Relaxed point defects in Cu2CdSnSe4 (I-42m)

Each is one defect in a periodic cell, named by the atoms that it adds and removes. Nearby atoms may have rearranged, and its site needn't be the most stable one. Unless it was free, the lattice is the bulk crystal's, which may come from another functional.

Cu in place of one Cd atom (Cd11Cu25Se48Sn12, charge -1), relaxed in r2SCAN:
96
Lattice="-8.7788 -8.7788 -5.7338 8.7788 -8.7788 -5.7338 5.8526 -5.8526 11.4676" pbc="T T T"
Se -1.368 -16.185 -9.986
Cu -0.033 -14.694 -8.654
Se -1.422 -13.16 -7.371
Se 1.431 -16.126 -7.339
Se 4.45 -13.099 -7.335
Sn 5.915 -11.646 -5.757
Cd 2.95 -14.62 -5.748
Sn -0.013 -11.722 -5.747
Cd -2.955 -8.776 -5.728
Cd 2.941 -8.78 -5.733
Se 4.429 -16.136 -4.126
Se 1.429 -13.136 -4.13
Se 7.282 -13.123 -4.124
Se -1.434 -10.285 -4.129
Se 4.441 -10.277 -4.125
Se -4.443 -7.283 -4.11
Se 1.425 -7.282 -4.12
Cu 2.929 -17.562 -2.866
Cu 0 -14.634 -2.869
Cu 5.859 -14.633 -2.871
Cu -2.944 -11.703 -2.864
Cu 2.94 -11.712 -2.877
Cu 8.811 -11.651 -2.927
Cu -5.92 -8.822 -2.91
Cu -0.008 -8.782 -2.864
Cu 5.911 -8.738 -2.933
Cu 2.925 -5.852 -2.861
Cu -2.938 -5.848 -2.861
Se 4.352 -19.063 -1.603
Se 1.501 -16.061 -1.607
Se 7.356 -16.059 -1.6
Se -1.507 -13.207 -1.609
Se 4.353 -13.214 -1.607
Se -4.383 -10.2 -1.625
Se 1.505 -10.213 -1.614
Se 7.355 -10.201 -1.619
Se -1.509 -7.359 -1.603
Se 4.377 -7.362 -1.635
Se 1.5 -4.344 -1.61
Cd 0.019 -17.572 0.017
Cd 5.854 -17.574 0.008
Sn 2.915 -14.627 0.015
Sn 8.798 -14.628 0.004
Cd -0.003 -11.703 0.004
Cd 5.862 -11.701 -0.008
Sn -2.931 -8.808 0.004
Sn 2.939 -8.774 -0.012
Sn 8.777 -8.776 -0.004
Cd -0.003 -5.841 -0.004
Cd 5.831 -5.833 -0.005
Sn 2.866 -2.868 0.021
Cu 0.002 -0.005 -0.004
Se 1.374 -1.378 1.485
Se 7.353 -19.072 1.617
Se -1.491 -16.064 1.611
Se 4.347 -16.063 1.617
Se 10.228 -16.048 1.633
Se 1.477 -13.206 1.63
Se 7.349 -13.209 1.613
Se -1.511 -10.237 1.636
Se 4.349 -10.214 1.611
Se 10.201 -10.208 1.613
Se 1.497 -7.359 1.605
Se 7.338 -7.347 1.605
Se 4.325 -4.335 1.6
Cu 2.913 -17.562 2.876
Cu 8.782 -17.557 2.862
Cu 11.754 -14.666 2.929
Cu -0.054 -14.59 2.915
Cu 5.84 -14.628 2.876
Cu -2.892 -11.756 2.936
Cu 2.908 -11.699 2.878
Cu 8.774 -11.706 2.875
Cu -0.008 -8.785 2.868
Cu 5.841 -8.776 2.872
Cu 2.911 -5.845 2.871
Se 1.409 -16.128 4.123
Se 7.276 -16.133 4.127
Se 4.416 -13.124 4.137
Se 10.29 -13.132 4.125
Se 1.392 -10.3 4.147
Se 7.275 -10.274 4.134
Se 4.408 -7.282 4.134
Se 1.413 -4.399 4.107
Se -1.548 -13.261 4.251
Sn -0.062 -11.772 5.723
Cd 2.904 -8.799 5.744
Sn 5.849 -5.859 5.745
Cd 2.93 -2.936 5.737
Sn 11.766 -11.766 5.757
Sn 5.843 -11.694 5.751
Se 10.303 -10.31 7.34
Se 4.426 -10.26 7.372
Se 4.428 -4.427 7.356
Cu 5.825 -8.728 8.652
Se 4.481 -7.233 9.978

One Cu vacancy (Cd12Cu23Se48Sn12, charge -1), relaxed in r2SCAN:
95
Lattice="-8.7788 -8.7788 -5.7338 8.7788 -8.7788 -5.7338 5.8526 -5.8526 11.4676" pbc="T T T"
Cd -0.044 -17.495 -11.412
Se -1.47 -15.966 -9.814
Se 1.345 -16.103 -7.39
Se -1.338 -13.154 -7.391
Se 4.41 -13.124 -7.344
Sn 0.035 -17.542 -5.759
Cd 2.866 -14.673 -5.784
Cd -2.866 -14.577 -5.79
Sn -0.03 -11.714 -5.758
Cd 2.926 -20.475 -5.734
Sn -5.858 -11.69 -5.721
Sn 5.845 -11.705 -5.737
Cd 2.927 -8.783 -5.737
Se 4.41 -16.118 -4.133
Se 1.426 -13.12 -4.141
Se 7.277 -13.131 -4.12
Se -7.279 -10.262 -4.112
Se -1.426 -10.272 -4.126
Se 4.43 -10.277 -4.115
Se -4.433 -7.282 -4.125
Se 1.429 -7.277 -4.116
Cu 2.921 -17.557 -2.869
Cu 0.004 -14.63 -2.886
Cu 5.843 -14.631 -2.865
Cu -2.928 -11.706 -2.872
Cu 2.919 -11.702 -2.868
Cu 8.772 -11.695 -2.863
Cu -0.007 -8.774 -2.862
Cu 5.892 -8.739 -2.936
Cu 2.936 -5.85 -2.866
Cu -2.944 -5.849 -2.86
Cu -5.882 -8.739 -2.803
Se 4.34 -19.048 -1.591
Se 7.335 -16.063 -1.598
Se 1.5 -16.049 -1.615
Se -1.492 -13.204 -1.613
Se 4.347 -13.2 -1.608
Se -4.348 -10.201 -1.613
Se 1.503 -10.195 -1.606
Se 7.346 -10.19 -1.609
Se 4.375 -7.351 -1.618
Se -1.502 -7.343 -1.601
Se 1.503 -4.346 -1.607
Cd 0.015 -17.553 0.006
Sn -2.925 -14.623 0.001
Sn 2.939 -14.644 0.009
Sn 8.781 -14.636 -0.004
Cd 0.005 -11.699 0.002
Cd 5.861 -11.696 -0.011
Sn -2.932 -8.773 0.007
Sn 2.94 -8.761 -0.004
Cd 0.004 -5.843 0.005
Cd 5.894 -17.61 0.054
Se 1.508 -19.046 1.613
Se 4.347 -16.079 1.626
Se 10.2 -16.059 1.618
Se 1.497 -13.21 1.611
Se 7.35 -13.206 1.604
Se -1.507 -10.208 1.616
Se 4.353 -10.208 1.609
Se 10.2 -10.211 1.611
Se 1.496 -7.354 1.615
Se 7.354 -7.356 1.588
Se 4.363 -4.362 1.595
Se 7.321 -19.14 1.652
Cu 8.739 -17.599 2.808
Cu -0.014 -14.624 2.875
Cu 5.855 -14.642 2.866
Cu 11.698 -14.628 2.877
Cu -2.94 -11.7 2.884
Cu 2.928 -11.71 2.866
Cu 8.769 -11.703 2.869
Cu -0.01 -8.779 2.877
Cu 5.865 -8.782 2.855
Cu 2.934 -5.854 2.862
Cu 2.95 -17.591 2.95
Se 1.419 -16.125 4.128
Se 7.29 -16.136 4.129
Se -1.424 -13.12 4.143
Se 4.436 -13.131 4.122
Se 10.272 -13.122 4.128
Se 1.434 -10.278 4.125
Se 7.282 -10.272 4.129
Se 4.437 -7.281 4.12
Se 1.429 -4.425 4.118
Cd 2.921 -14.621 5.738
Sn 5.854 -11.701 5.74
Cd 2.923 -8.769 5.733
Sn -0.013 -11.668 5.759
Sn 11.719 -11.729 5.759
Se 7.275 -7.278 7.346
Se 4.422 -4.423 7.348
Se 4.417 -10.277 7.351
Cu 5.841 -8.774 8.609
Se 4.36 -7.336 9.878
